Relaxed structures from a DFT study of an O vacancy near the interface of SiO2 on Si(001) (model 2)

They can include metastable forms and reference structures, such as a clean host or a free molecule. Learned potentials proposed many of the starting structures, and made any amorphous part.

A reaction's end (H8O84Si167), relaxed in r2SCAN:
259
Lattice="12.1738 0 0 0 12.1738 0 0.0833 -0.0539 29.9199" pbc="T T T"
H 12.115 8.202 0.038
Si 9.034 6.909 0.109
Si 7.001 10.74 0.53
O 7.84 7.912 0.6
Si 4.095 5.258 0.659
Si 0.92 0.41 0.812
O 8.593 5.552 0.876
Si 11.132 7.743 1.035
H 3.54 1.235 1.094
Si 10.047 3.003 1.096
O 3.884 6.814 1.05
O 2.035 11.426 1.133
Si 4.927 1.764 1.196
Si 0.006 4.091 1.222
Si 10.888 11.644 1.241
Si 7.316 8.813 1.895
O 2.99 9.107 1.874
Si 6.14 0.051 2.206
Si 8.721 4.599 2.208
Si 1.128 2.333 2.293
Si 4.736 3.76 2.353
Si 12.038 6.078 2.438
Si 3.54 7.657 2.407
Si 10.975 9.641 2.43
Si 2.504 10.567 2.445
Si 9.915 1.145 2.484
Si 6.734 4.277 3.523
Si 5.59 7.998 3.494
Si 7.923 0.656 3.633
Si 9.022 9.177 3.595
Si 4.345 11.5 3.61
Si 2.958 3.005 3.669
Si 1.786 6.679 3.684
Si 10.263 5.466 3.802
Si 0.62 10.214 3.805
Si 11.644 1.809 3.873
Si 6.129 6.127 4.892
Si 3.678 1.167 4.973
Si 7.308 2.48 4.982
Si 2.389 4.842 5.037
Si 9.636 7.351 5.036
Si 4.944 9.715 5.007
Si 8.489 10.982 5.005
Si 10.968 3.661 5.144
Si 0.047 12.098 5.12
Si 1.219 8.431 5.156
Si 5.49 1.831 6.348
Si 4.289 5.48 6.303
Si 1.894 0.558 6.412
Si 9.114 3.034 6.42
Si 7.858 6.703 6.402
Si 11.502 7.886 6.427
Si 3.105 9.092 6.394
Si 6.707 10.357 6.403
Si 10.335 11.533 6.396
Si 0.617 4.271 6.476
Si 6.104 0.012 7.739
Si 4.886 3.661 7.715
Si 3.684 7.272 7.744
Si 9.745 1.191 7.757
Si 1.254 2.398 7.765
Si 8.507 4.873 7.764
Si 12.148 6.089 7.815
Si 7.286 8.53 7.771
Si 10.944 9.726 7.781
Si 2.491 10.918 7.772
Si 7.931 0.582 9.114
Si 11.592 1.776 9.118
Si 3.073 3.035 9.114
Si 6.696 4.248 9.127
Si 1.84 6.713 9.123
Si 5.472 7.916 9.135
Si 9.119 9.117 9.13
Si 0.63 10.331 9.117
Si 4.301 11.57 9.123
Si 10.328 5.459 9.157
Si 3.678 1.203 10.497
Si 7.301 2.389 10.471
Si 10.957 3.597 10.469
Si 2.453 4.873 10.46
Si 6.114 6.099 10.481
Si 9.742 7.316 10.499
Si 1.239 8.535 10.513
Si 4.883 9.757 10.498
Si 8.541 10.945 10.499
Si 0.035 12.133 10.516
Si 9.132 2.957 11.822
Si 0.616 4.247 11.798
Si 4.288 5.48 11.82
Si 1.873 0.565 11.887
Si 5.498 1.789 11.874
Si 7.927 6.728 11.861
Si 11.563 7.936 11.867
Si 3.058 9.185 11.877
Si 6.711 10.366 11.853
Si 10.381 11.502 11.882
Si 8.525 4.823 13.104
Si 12.15 6.069 13.146
Si 3.711 7.333 13.149
Si 9.729 1.134 13.225
Si 1.263 2.441 13.156
Si 4.92 3.657 13.182
Si 7.371 8.599 13.233
Si 11.003 9.721 13.339
Si 6.051 12.125 13.276
Si 2.45 10.944 13.366
Si 1.835 6.731 14.398
Si 11.612 1.797 14.474
Si 3.103 3.036 14.512
Si 6.761 4.265 14.534
Si 10.298 5.424 14.48
Si 5.539 7.953 14.526
Si 7.887 0.515 14.615
Si 9.158 9.167 14.72
Si 0.621 10.348 14.791
Si 4.291 11.494 14.771
Si 2.577 4.976 15.717
Si 10.992 3.603 15.809
Si 6.383 6.197 15.828
Si 7.419 2.447 15.863
Si 9.432 7.112 15.883
Si 12.164 0.15 16.047
Si 3.691 1.283 15.975
Si 1.202 8.345 15.992
Si 4.89 9.557 16.142
Si 8.505 10.983 16.181
O 7.898 6.648 16.447
Si 0.642 4.481 16.978
Si 4.268 6.012 17.062
Si 11.526 7.288 17.134
Si 5.592 1.981 17.214
Si 9.355 2.625 17.219
Si 10.106 0.294 17.274
Si 3.256 8.198 17.326
Si 1.822 0.917 17.362
O 12.153 5.854 17.621
Si 6.783 9.924 17.578
O 5.355 3.308 18.127
O 6.057 0.815 18.238
H 2.186 11.957 18.249
Si 1.508 3.005 18.541
O 11.397 8.109 18.524
O 9.111 3.397 18.675
Si 4.328 4.394 18.753
O 3.075 8.471 18.945
Si 6.036 11.586 19.029
O 2.934 3.616 19.073
O 9.919 10.167 19.172
O 8.911 7.828 19.437
Si 7.353 8.362 19.401
Si 10.478 11.665 19.428
O 6.352 7.082 19.596
Si 10.301 8.656 19.551
O 4.533 11.363 19.611
O 0.535 2.908 19.832
O 12.051 11.703 19.875
O 4.952 4.911 20.156
Si 8.92 3.199 20.282
O 7.045 11.696 20.297
O 7.889 1.979 20.522
Si 3.029 8.286 20.556
H 7.156 9.205 20.603
O 9.627 0.037 20.7
O 2.331 -0.022 20.81
Si 5.481 6.317 20.754
O 10.345 2.792 20.92
O 1.527 7.885 21.009
O 11.058 8.711 20.969
Si 3.677 11.252 20.973
Si 8.104 0.47 21.057
O 8.342 4.477 21.098
O 4.165 7.236 21.072
Si 11.919 2.72 21.218
O 3.32 9.709 21.249
Si 0.757 12.082 21.192
O 11.729 6.371 21.708
Si 0.073 7.898 21.715
O 0.211 1.293 21.818
O 6.402 5.947 22.05
O 4.571 11.739 22.219
O 0.083 3.846 22.308
O 0.63 10.935 22.298
H 7.912 0.362 22.507
Si 7.487 4.775 22.482
O 6.66 3.401 22.861
Si 11.869 5.291 22.893
O 0.093 8.593 23.198
O 8.62 7.612 23.282
H 9.388 8.191 23.295
H 7.879 8.178 23.525
Si 12.18 10.176 23.56
Si 4.561 0.017 23.763
O 4.92 1.582 23.759
O 10.528 5.324 23.765
O 0.927 5.823 23.774
O 10.649 10.688 23.765
Si 6.062 2.636 24.156
Si 9.11 4.812 24.331
O 3.09 11.905 24.381
O 9.364 3.194 24.569
O 5.657 11.403 24.64
O 8.155 10.607 24.754
O 3.123 5.253 24.946
O 6.257 8.875 24.93
O 0.897 10.504 24.88
O 7.212 1.83 24.985
O 5.529 6.353 24.964
Si 9.672 11.105 24.995
O 9.593 0.55 25.141
O 5.371 3.755 25.084
Si 1.539 5.424 25.192
Si 6.673 10.389 25.349
Si 8.782 1.942 25.402
Si 4.618 5.109 25.479
Si 2.327 10.998 25.474
O 0.872 4 25.626
O 8.912 5.488 25.823
Si 5.947 7.612 25.887
O 3.242 9.729 25.883
O 1.236 6.644 26.215
O 10.262 10.229 26.217
O 2.849 2.489 26.468
O 0.386 1.575 26.834
Si 1.32 2.924 26.758
O 7.261 7.289 26.764
O 4.746 7.919 26.915
O 2.104 11.798 26.858
O 8.903 2.279 26.978
O 6.628 10.512 26.977
H 3.559 2.585 27.113
O 4.582 5.162 27.099
Si 8.157 6.005 27.164
Si 3.648 9.028 27.293
O 11.947 8.509 27.484
O 7.183 4.791 27.648
Si 1.03 7.449 27.603
Si 11.078 9.894 27.561
Si 0.858 0.247 27.67
O 11.976 11.213 27.854
O 5.314 2.909 28.045
O 2.344 8.343 27.954
Si 5.661 4.502 28.097
O 5.485 0.293 28.246
O 1.153 3.693 28.152
O 4.367 10.072 28.315
O 9.086 6.501 28.419
Si 5.795 10.865 28.355
O 9.238 0.169 28.476
Si 8.883 1.753 28.49
O 0.871 6.282 28.736
O 9.951 9.802 28.745
Si 5.836 1.691 28.996
O 1.254 0.747 29.161
O 7.43 1.899 29.173
Si 1.282 4.794 29.304
O 9.872 2.642 29.407
O 5.45 5.121 29.567
Si 9.353 11.114 29.57
O 2.845 4.75 29.778

A reaction's end (H8O84Si167), relaxed in r2SCAN:
259
Lattice="12.1738 0 0 0 12.1738 0 0.0833 -0.0539 29.9199" pbc="T T T"
H 12.038 8.136 0.073
Si 9.043 6.98 0.386
Si 4.122 5.22 0.642
Si 7.073 10.711 0.558
Si 0.953 0.4 0.837
O 8.692 5.478 0.881
O 7.755 7.786 0.94
H 3.493 1.21 1.13
Si 10.084 2.984 1.098
O 3.82 6.755 1.065
Si 4.88 1.726 1.222
Si 0.035 4.1 1.234
Si 11.148 7.763 1.184
O 2.05 11.404 1.16
Si 10.942 11.631 1.303
O 2.957 9.072 1.888
Si 7.264 8.865 2.071
Si 6.144 0.03 2.207
Si 8.746 4.553 2.24
Si 1.132 2.331 2.311
Si 4.738 3.738 2.355
Si 3.514 7.622 2.416
Si 9.92 1.134 2.49
Si 12.047 6.052 2.503
Si 10.992 9.663 2.53
Si 2.509 10.54 2.469
Si 6.73 4.269 3.523
Si 7.917 0.659 3.634
Si 5.531 8.006 3.555
Si 4.347 11.479 3.618
Si 2.956 3.003 3.678
Si 1.784 6.664 3.728
Si 9.02 9.212 3.68
Si 10.253 5.451 3.839
Si 11.637 1.812 3.884
Si 0.64 10.224 3.864
Si 6.106 6.113 4.897
Si 3.663 1.154 4.968
Si 7.29 2.475 4.984
Si 4.894 9.713 5.05
Si 8.471 11.014 5.049
Si 2.378 4.823 5.06
Si 9.615 7.344 5.06
Si 0.034 12.109 5.144
Si 10.949 3.647 5.169
Si 1.204 8.418 5.188
Si 5.468 1.82 6.343
Si 4.272 5.466 6.312
Si 1.881 0.563 6.42
Si 9.086 3.023 6.427
Si 7.827 6.691 6.406
Si 11.477 7.877 6.439
Si 3.07 9.088 6.429
Si 6.677 10.354 6.413
Si 10.318 11.545 6.418
Si 0.597 4.261 6.488
Si 6.066 0.005 7.737
Si 4.855 3.644 7.712
Si 3.652 7.256 7.746
Si 9.711 1.19 7.769
Si 1.225 2.391 7.772
Si 8.468 4.86 7.763
Si 12.115 6.077 7.817
Si 7.246 8.517 7.763
Si 10.906 9.719 7.78
Si 2.449 10.918 7.78
Si 7.888 0.574 9.107
Si 11.556 1.77 9.116
Si 3.04 3.028 9.111
Si 6.655 4.235 9.121
Si 10.286 5.448 9.146
Si 1.802 6.703 9.116
Si 5.433 7.901 9.126
Si 9.072 9.106 9.113
Si 0.586 10.325 9.109
Si 4.264 11.561 9.114
Si 2.406 4.863 10.447
Si 3.636 1.189 10.478
Si 7.252 2.376 10.458
Si 10.908 3.588 10.455
Si 6.056 6.083 10.468
Si 9.684 7.303 10.473
Si 1.189 8.525 10.493
Si 4.832 9.739 10.476
Si 8.483 10.928 10.476
Si 12.155 12.12 10.5
Si 1.828 0.543 11.848
Si 9.079 2.947 11.8
Si 0.564 4.237 11.771
Si 4.228 5.471 11.809
Si 7.867 6.714 11.832
Si 11.501 7.927 11.827
Si 6.652 10.349 11.825
Si 10.318 11.482 11.848
Si 5.445 1.778 11.853
Si 3.007 9.171 11.85
Si 1.222 2.418 13.098
Si 8.45 4.811 13.071
Si 12.069 6.059 13.098
Si 3.631 7.322 13.133
Si 9.666 1.112 13.18
Si 4.856 3.641 13.158
Si 7.301 8.579 13.197
Si 5.979 12.105 13.238
Si 10.928 9.701 13.298
Si 2.387 10.925 13.327
Si 11.577 1.753 14.386
Si 10.222 5.417 14.432
Si 1.729 6.729 14.358
Si 3.035 3.018 14.477
Si 6.689 4.253 14.504
Si 5.466 7.947 14.49
Si 7.818 0.488 14.556
Si 9.085 9.133 14.678
Si 0.551 10.316 14.73
Si 4.211 11.496 14.733
Si 2.475 4.963 15.647
Si 10.943 3.564 15.679
Si 7.335 2.409 15.8
Si 6.29 6.186 15.793
Si 9.341 7.087 15.859
Si 12.116 0.109 15.963
Si 3.604 1.274 15.959
Si 1.069 8.328 15.96
Si 4.795 9.562 16.084
Si 8.434 10.954 16.111
O 7.805 6.633 16.417
Si 0.546 4.443 16.894
Si 9.338 2.521 17.035
Si 4.139 6.03 16.976
Si 11.402 7.248 17.145
Si 10.069 0.216 17.171
Si 5.513 1.985 17.178
Si 3.126 8.227 17.244
Si 1.722 0.876 17.335
Si 6.68 9.974 17.5
O 12.056 5.805 17.551
O 5.264 3.345 18.04
H 2.105 11.906 18.2
O 5.976 0.864 18.252
Si 1.358 2.977 18.486
O 9.198 3.284 18.488
Si 4.168 4.388 18.623
O 11.222 7.947 18.595
O 2.87 8.576 18.833
O 2.817 3.549 18.958
Si 5.972 11.612 18.997
O 9.925 10.139 19.124
O 6.1 7.148 19.327
Si 7.15 8.412 19.3
Si 10.479 11.643 19.343
O 8.706 7.895 19.473
Si 10.156 8.62 19.582
O 4.485 11.389 19.613
O 0.384 3.024 19.787
O 12.048 11.705 19.806
O 4.701 4.975 20.027
Si 8.827 3.197 20.052
O 7.039 11.666 20.225
O 7.851 1.95 20.355
Si 2.806 8.388 20.441
O 8.018 4.521 20.495
Si 5.229 6.419 20.51
H 6.833 9.181 20.526
O 9.629 0.068 20.59
O 2.298 0.14 20.776
O 10.184 2.988 20.917
O 3.956 7.339 20.911
O 1.325 7.922 20.897
Si 8.097 0.47 20.951
O 10.868 8.658 21.027
Si 3.587 11.322 20.953
Si 0.714 -0.001 21.127
Si 11.769 2.816 21.178
O 3.091 9.803 21.153
O 12.226 1.355 21.706
O 6.203 6.074 21.752
Si 12.125 7.937 21.758
Si 7.374 4.95 21.931
O 11.632 6.414 21.945
O 4.494 11.71 22.223
O 12.144 3.868 22.333
O 0.661 11.042 22.251
H 7.929 0.402 22.403
H 8.446 5.635 22.638
O 6.805 3.597 22.653
Si 11.93 5.289 23.051
O 0.157 8.696 23.184
O 5.316 1.566 23.564
Si 0.167 10.275 23.563
Si 4.766 0.061 23.723
O 1.132 5.725 23.764
O 10.858 10.834 23.881
Si 6.367 2.737 23.959
O 10.734 5.307 24.141
O 5.873 11.369 24.512
O 3.371 12.072 24.547
O 7.633 1.992 24.671
H 7.661 5.588 24.692
O 8.132 4.754 24.773
O 1.19 10.551 24.793
O 8.34 10.607 24.759
O 5.509 3.694 24.941
O 5.761 6.323 24.899
O 6.465 8.851 24.924
O 3.338 5.28 25.014
Si 9.838 11.067 25.107
Si 9.699 4.679 25.193
Si 1.741 5.369 25.201
O 9.998 3.092 25.253
Si 6.847 10.376 25.305
O 9.751 0.48 25.434
Si 4.864 5.068 25.434
Si 2.575 11.034 25.498
Si 8.967 1.886 25.587
O 1.142 3.91 25.607
Si 6.209 7.567 25.848
O 3.499 9.741 25.849
O 1.334 6.555 26.231
O 10.388 10.076 26.259
O 9.742 5.485 26.61
O 7.596 7.14 26.572
O 0.554 1.515 26.819
O 2.986 2.406 26.819
Si 1.444 2.889 26.834
O 5.029 7.884 26.905
O 6.752 10.544 26.936
O 2.249 11.706 26.93
O 8.536 2.104 27.129
O 4.927 5.109 27.051
Si 3.88 8.977 27.238
H 3.706 2.838 27.287
Si 8.473 6.08 27.442
O 12.141 8.49 27.543
Si 1.204 7.411 27.601
Si 11.216 9.835 27.615
Si 0.99 0.197 27.688
O 2.57 8.26 27.849
O 7.473 4.877 27.892
O 12.074 11.191 27.85
O 5.626 2.926 28.116
O 1.048 3.731 28.143
Si 5.923 4.524 28.171
O 5.597 0.285 28.256
O 4.536 10.017 28.304
Si 5.934 10.859 28.334
O 9.323 0.105 28.554
Si 8.852 1.653 28.632
O 9.096 6.876 28.689
O 1.039 6.311 28.793
O 10.096 9.758 28.807
Si 5.915 1.649 29.084
O 1.309 0.729 29.19
Si 1.337 4.785 29.315
O 9.885 2.627 29.406
O 7.489 1.716 29.498
O 5.513 5.163 29.592
Si 9.454 11.045 29.633
O 2.925 4.642 29.705

A reaction's end (H8O84Si167), relaxed in HSE06:
259
Lattice="12.1738 0 0 0 12.1738 0 0.0833 -0.0539 29.9199" pbc="T T T"
Si 9.013 6.899 0.133
H 12.091 8.181 0.055
Si 7.005 10.734 0.548
O 7.825 7.899 0.634
Si 4.095 5.261 0.678
Si 0.92 0.404 0.836
O 8.587 5.543 0.903
H 3.54 1.228 1.146
Si 10.041 3 1.119
O 3.913 6.813 1.083
Si 11.113 7.732 1.058
Si 4.929 1.756 1.224
Si 12.169 4.089 1.244
O 2.036 11.429 1.164
Si 10.892 11.636 1.271
Si 7.312 8.811 1.919
O 2.991 9.104 1.897
Si 6.147 0.044 2.225
Si 8.722 4.596 2.234
Si 1.125 2.333 2.306
Si 4.742 3.758 2.367
Si 3.545 7.658 2.428
Si 9.918 1.14 2.505
Si 12.03 6.075 2.46
Si 10.975 9.632 2.452
Si 2.507 10.562 2.465
Si 6.735 4.274 3.542
Si 5.592 8.003 3.517
Si 7.926 0.653 3.649
Si 9.02 9.175 3.613
Si 4.35 11.496 3.624
Si 2.959 3.003 3.675
Si 1.784 6.678 3.695
Si 10.261 5.464 3.822
Si 0.621 10.207 3.82
Si 11.647 1.809 3.886
Si 6.131 6.127 4.903
Si 3.681 1.166 4.978
Si 7.309 2.477 4.995
Si 2.39 4.839 5.042
Si 9.635 7.351 5.049
Si 4.947 9.717 5.023
Si 8.491 10.982 5.018
Si 0.048 12.095 5.127
Si 10.97 3.659 5.156
Si 1.222 8.426 5.168
Si 4.29 5.478 6.306
Si 1.897 0.557 6.414
Si 5.49 1.829 6.353
Si 9.116 3.031 6.427
Si 7.859 6.701 6.411
Si 11.503 7.884 6.434
Si 3.107 9.091 6.401
Si 6.711 10.357 6.413
Si 10.338 11.53 6.402
Si 0.62 4.27 6.481
Si 6.105 0.013 7.742
Si 4.888 3.66 7.715
Si 3.687 7.27 7.745
Si 9.748 1.189 7.759
Si 1.257 2.396 7.764
Si 8.509 4.871 7.767
Si 12.15 6.087 7.817
Si 7.287 8.529 7.775
Si 10.947 9.725 7.783
Si 2.492 10.918 7.773
Si 7.934 0.581 9.111
Si 11.596 1.774 9.114
Si 3.075 3.034 9.111
Si 6.697 4.247 9.124
Si 1.842 6.713 9.12
Si 5.473 7.915 9.133
Si 9.12 9.116 9.129
Si 0.633 10.33 9.114
Si 4.302 11.57 9.12
Si 10.33 5.458 9.156
Si 3.68 1.203 10.491
Si 7.303 2.387 10.463
Si 10.96 3.595 10.46
Si 2.456 4.872 10.452
Si 6.117 6.098 10.474
Si 9.745 7.315 10.494
Si 1.241 8.534 10.507
Si 4.884 9.757 10.49
Si 8.544 10.945 10.492
Si 0.038 12.132 10.509
Si 9.135 2.953 11.809
Si 0.618 4.247 11.784
Si 4.292 5.48 11.809
Si 6.712 10.368 11.84
Si 1.875 0.564 11.876
Si 5.501 1.786 11.864
Si 7.929 6.728 11.852
Si 11.566 7.937 11.858
Si 3.06 9.187 11.866
Si 10.384 11.501 11.871
Si 1.264 2.441 13.137
Si 8.527 4.819 13.085
Si 12.152 6.067 13.13
Si 3.715 7.334 13.132
Si 9.73 1.131 13.21
Si 4.926 3.656 13.165
Si 7.374 8.603 13.214
Si 11.007 9.723 13.326
Si 6.052 12.123 13.264
Si 2.452 10.944 13.352
Si 1.837 6.734 14.374
Si 11.614 1.796 14.452
Si 3.105 3.036 14.486
Si 6.767 4.26 14.515
Si 10.3 5.417 14.457
Si 5.543 7.957 14.505
Si 7.892 0.511 14.597
Si 9.158 9.17 14.698
Si 0.627 10.349 14.775
Si 4.292 11.493 14.755
Si 2.583 4.978 15.684
Si 7.423 2.44 15.844
Si 10.995 3.598 15.787
Si 6.392 6.199 15.796
Si 9.434 7.112 15.847
Si 3.689 1.286 15.949
Si 12.172 0.155 16.023
Si 1.206 8.343 15.969
Si 4.893 9.556 16.123
Si 8.508 10.982 16.161
O 7.904 6.65 16.411
Si 0.648 4.484 16.942
Si 4.277 6.017 17.019
Si 11.525 7.285 17.098
Si 10.114 0.293 17.242
Si 5.589 1.982 17.186
Si 9.358 2.619 17.197
Si 1.822 0.937 17.341
Si 3.259 8.192 17.299
O 12.147 5.851 17.572
Si 6.781 9.935 17.559
O 5.359 3.321 18.077
O 6.031 0.821 18.221
H 2.189 11.986 18.236
Si 1.518 3.029 18.515
O 11.393 8.089 18.492
O 9.11 3.381 18.657
Si 4.341 4.407 18.711
O 3.075 8.439 18.919
O 2.949 3.634 19.03
Si 6.034 11.597 19.014
O 9.967 10.169 19.133
O 8.914 7.854 19.421
Si 7.358 8.384 19.388
Si 10.5 11.671 19.397
Si 10.316 8.656 19.524
O 6.363 7.105 19.595
O 4.544 11.364 19.616
O 0.562 2.961 19.818
O 12.066 11.735 19.853
O 4.969 4.922 20.109
Si 8.937 3.195 20.265
O 7.055 11.707 20.268
O 7.912 1.978 20.523
Si 3.034 8.268 20.531
H 7.164 9.237 20.58
O 9.637 0.03 20.66
Si 5.493 6.316 20.732
O 2.34 -0.037 20.807
O 10.37 2.796 20.881
O 11.077 8.702 20.938
Si 8.121 0.462 21.034
O 1.536 7.87 20.993
Si 3.681 11.237 20.969
O 8.363 4.465 21.096
O 4.171 7.224 21.053
Si 11.941 2.749 21.194
O 3.324 9.692 21.216
Si 0.765 12.103 21.176
O 11.732 6.384 21.73
Si 0.085 7.903 21.703
O 0.247 1.327 21.786
O 6.407 5.926 22.025
O 4.56 11.703 22.232
O 0.075 3.864 22.301
O 0.598 10.975 22.292
H 7.937 0.333 22.481
Si 7.496 4.766 22.47
O 6.672 3.395 22.857
Si 11.861 5.298 22.906
O 8.583 7.634 23.247
O 0.109 8.62 23.172
H 9.347 8.213 23.257
H 7.851 8.181 23.543
Si 12.181 10.196 23.553
O 4.943 1.563 23.738
Si 4.572 0.002 23.767
O 10.517 5.322 23.772
O 0.91 5.816 23.803
O 10.649 10.685 23.788
Si 6.062 2.635 24.146
Si 9.103 4.812 24.343
O 3.112 11.909 24.408
O 9.361 3.201 24.602
O 5.672 11.39 24.639
O 8.161 10.596 24.789
O 0.911 10.517 24.861
O 7.208 1.848 24.995
O 3.105 5.255 24.969
O 5.508 6.353 24.968
O 6.261 8.867 24.956
Si 9.674 11.107 25.014
O 9.58 0.551 25.144
O 5.344 3.753 25.05
Si 1.524 5.424 25.219
Si 8.776 1.943 25.42
Si 6.675 10.381 25.369
Si 4.606 5.103 25.476
Si 2.327 11.008 25.485
O 0.862 4.004 25.665
O 8.892 5.496 25.83
Si 5.93 7.603 25.901
O 3.227 9.737 25.912
O 1.218 6.645 26.236
O 10.271 10.247 26.24
O 2.832 2.48 26.489
Si 1.312 2.926 26.79
O 7.231 7.268 26.786
O 0.373 1.584 26.878
O 4.724 7.913 26.917
O 2.084 11.808 26.861
O 8.897 2.257 26.998
O 6.613 10.515 26.993
H 3.546 2.578 27.124
O 4.59 5.14 27.094
Si 8.142 5.995 27.181
Si 3.638 9.024 27.311
O 11.943 8.515 27.507
Si 1.019 7.45 27.622
Si 11.077 9.9 27.584
Si 0.852 0.249 27.695
O 7.178 4.774 27.663
O 11.977 11.213 27.884
O 2.336 8.337 27.969
O 5.302 2.896 28.066
Si 5.655 4.486 28.104
O 1.17 3.697 28.184
O 5.464 0.278 28.28
O 4.368 10.051 28.338
O 9.059 6.493 28.442
Si 5.788 10.855 28.377
O 9.243 0.172 28.519
Si 8.873 1.748 28.514
O 0.858 6.284 28.753
O 9.952 9.808 28.765
Si 5.821 1.678 29.017
O 1.255 0.735 29.187
O 7.414 1.88 29.183
Si 1.272 4.803 29.33
O 9.844 2.648 29.434
O 5.43 5.111 29.567
Si 9.356 11.113 29.599
O 2.824 4.775 29.829
